Relaxed surfaces of RhPdTe2 (P-3m1)

Miller indices refer to the conventional cell with roughly a = 4.1 Å, c = 5.7 Å. A slab's termination, or an adsorbate's site, needn't be the most stable one. Unless it was free, the lattice is the bulk crystal's, which may come from another functional.

A (01-11) slab (6 Pd, 6 Rh and 12 Te atoms), relaxed in RPBE:
24
Lattice="4.1792 0 0 0 13.6255 0 0 0 23.539" pbc="T T F"
Te 0 5.563 8.054
Pd 0 2.98 8.304
Te 2.09 11.967 8.451
Rh 2.09 7.02 8.932
Rh 0 0.07 8.958
Te 0 8.705 9.011
Te 2.09 1.646 9.102
Pd 2.09 4.299 9.976
Pd 0 11.189 10.201
Te 2.09 6.958 11.514
Te 0 0.116 11.657
Rh 2.09 1.923 11.769
Rh 0 8.736 11.769
Te 0 3.729 11.882
Te 2.09 10.513 12.025
Pd 0 6.282 13.338
Pd 2.09 13.172 13.562
Te 2.09 2.2 14.437
Te 0 8.766 14.528
Rh 0 3.776 14.581
Rh 2.09 10.451 14.607
Te 2.09 5.504 15.088
Pd 0 0.865 15.235
Te 0 11.908 15.485

A (01-11) slab with CH3 added as an adsorbate (1 C, 3 H, 12 Pd, 12 Rh and 24 Te atoms), relaxed in RPBE with the first 30 atoms held:
52
Lattice="8.3585 0 0 0 13.6255 0 0 0 23.539" pbc="T T F"
Te 0 5.563 6.804
Te 4.179 5.563 6.804
Pd 0 2.98 7.054
Pd 4.179 2.98 7.054
Te 2.09 11.967 7.201
Te 6.269 11.967 7.201
Rh 0 0.07 7.708
Rh 4.179 0.07 7.708
Rh 2.09 7.02 7.682
Rh 6.269 7.02 7.682
Te 0 8.705 7.761
Te 4.179 8.705 7.761
Te 2.09 1.646 7.852
Te 6.269 1.646 7.852
Pd 2.09 4.299 8.726
Pd 6.269 4.299 8.726
Pd 0 11.189 8.951
Pd 4.179 11.189 8.951
Te 2.09 6.958 10.264
Te 6.269 6.958 10.264
Te 0 0.116 10.407
Te 4.179 0.116 10.407
Rh 2.09 1.923 10.519
Rh 6.269 1.923 10.519
Rh 0 8.736 10.519
Rh 4.179 8.736 10.519
Te 0 3.729 10.632
Te 4.179 3.729 10.632
Te 2.09 10.513 10.775
Te 6.269 10.513 10.775
Pd 4.179 6.272 12.049
Pd 0 6.212 12.124
Pd 2.101 13.141 12.291
Pd 6.254 13.141 12.291
Te 2.075 2.219 13.165
Te 6.283 2.218 13.166
Rh 4.178 3.78 13.339
Te 0.003 8.723 13.264
Te 4.183 8.742 13.272
Rh 2.095 10.42 13.355
Rh 6.271 10.42 13.355
Rh 0 3.789 13.689
Pd -0.001 0.83 13.95
Pd 4.178 0.867 13.904
Te 2.122 5.533 13.885
Te 6.236 5.532 13.885
Te 0.004 11.886 14.207
Te 4.183 11.911 14.198
C 0.004 3.649 15.82
H 0.915 3.137 16.153
H 7.48 3.091 16.153
H 8.337 4.662 16.24

A (01-11) slab with CH3 added as an adsorbate (1 C, 3 H, 12 Pd, 12 Rh and 24 Te atoms), relaxed in RPBE with the first 30 atoms held:
52
Lattice="8.3585 0 0 0 13.6255 0 0 0 23.539" pbc="T T F"
Te 0 5.563 6.804
Te 4.179 5.563 6.804
Pd 0 2.98 7.054
Pd 4.179 2.98 7.054
Te 2.09 11.967 7.201
Te 6.269 11.967 7.201
Rh 0 0.07 7.708
Rh 4.179 0.07 7.708
Rh 2.09 7.02 7.682
Rh 6.269 7.02 7.682
Te 0 8.705 7.761
Te 4.179 8.705 7.761
Te 2.09 1.646 7.852
Te 6.269 1.646 7.852
Pd 2.09 4.299 8.726
Pd 6.269 4.299 8.726
Pd 0 11.189 8.951
Pd 4.179 11.189 8.951
Te 2.09 6.958 10.264
Te 6.269 6.958 10.264
Te 0 0.116 10.407
Te 4.179 0.116 10.407
Rh 2.09 1.923 10.519
Rh 6.269 1.923 10.519
Rh 0 8.736 10.519
Rh 4.179 8.736 10.519
Te 0 3.729 10.632
Te 4.179 3.729 10.632
Te 2.09 10.513 10.775
Te 6.269 10.513 10.775
Pd 4.296 6.295 12.147
Pd 8.241 6.295 12.147
Pd 2.09 13.154 12.328
Pd 6.269 13.166 12.31
Te 2.09 2.155 13.193
Te 6.269 2.183 13.178
Te 4.205 8.78 13.265
Te 8.333 8.78 13.265
Rh 4.194 3.744 13.393
Rh 8.344 3.744 13.393
Rh 2.09 10.435 13.366
Rh 6.269 10.468 13.371
Te 2.09 5.469 13.731
Pd 4.187 0.853 14.015
Pd 8.351 0.853 14.015
Te 6.269 5.443 13.951
Te 0.01 11.903 14.247
Te 4.169 11.903 14.247
C 2.09 6.202 15.808
H 1.187 6.806 15.941
H 2.992 6.806 15.941
H 2.09 5.331 16.469

A (01-11) slab (12 Pd, 12 Rh and 24 Te atoms), relaxed in RPBE with the first 30 atoms held:
48
Lattice="8.3585 0 0 0 13.6255 0 0 0 23.539" pbc="T T F"
Te 0 5.563 6.804
Te 4.179 5.563 6.804
Pd 0 2.98 7.054
Pd 4.179 2.98 7.054
Te 2.09 11.967 7.201
Te 6.269 11.967 7.201
Rh 0 0.07 7.708
Rh 4.179 0.07 7.708
Rh 2.09 7.02 7.682
Rh 6.269 7.02 7.682
Te 0 8.705 7.761
Te 4.179 8.705 7.761
Te 2.09 1.646 7.852
Te 6.269 1.646 7.852
Pd 2.09 4.299 8.726
Pd 6.269 4.299 8.726
Pd 0 11.189 8.951
Pd 4.179 11.189 8.951
Te 2.09 6.958 10.264
Te 6.269 6.958 10.264
Te 0 0.116 10.407
Te 4.179 0.116 10.407
Rh 2.09 1.923 10.519
Rh 6.269 1.923 10.519
Rh 0 8.736 10.519
Rh 4.179 8.736 10.519
Te 0 3.729 10.632
Te 4.179 3.729 10.632
Te 2.09 10.513 10.775
Te 6.269 10.513 10.775
Pd 0 6.28 12.097
Pd 4.179 6.28 12.097
Pd 2.088 13.152 12.299
Pd 6.269 13.152 12.299
Te 2.089 2.193 13.184
Te 6.269 2.193 13.184
Rh 0 3.762 13.337
Rh 4.179 3.762 13.337
Te 0.001 8.758 13.276
Te 4.18 8.758 13.276
Rh 2.091 10.439 13.358
Rh 6.27 10.439 13.358
Te 2.089 5.485 13.837
Te 6.269 5.485 13.837
Pd 0 0.852 13.965
Pd 4.179 0.851 13.964
Te 0.001 11.9 14.229
Te 4.18 11.899 14.23
